Relaxed crystal structures

InCrO4 (Cmmm), relaxed in r2SCAN+U:
{"group": "Cmmm", "cell": {"a": 6.505, "b": 6.679, "c": 3.054}, "sites": [["In", "2a", 0, 0, 0], ["Cr", "2c", 0.5, 0, 0.5], ["O", "4h", 0.2259, 0, 0.5], ["O", "4i", 0, 0.3221, 0]]}
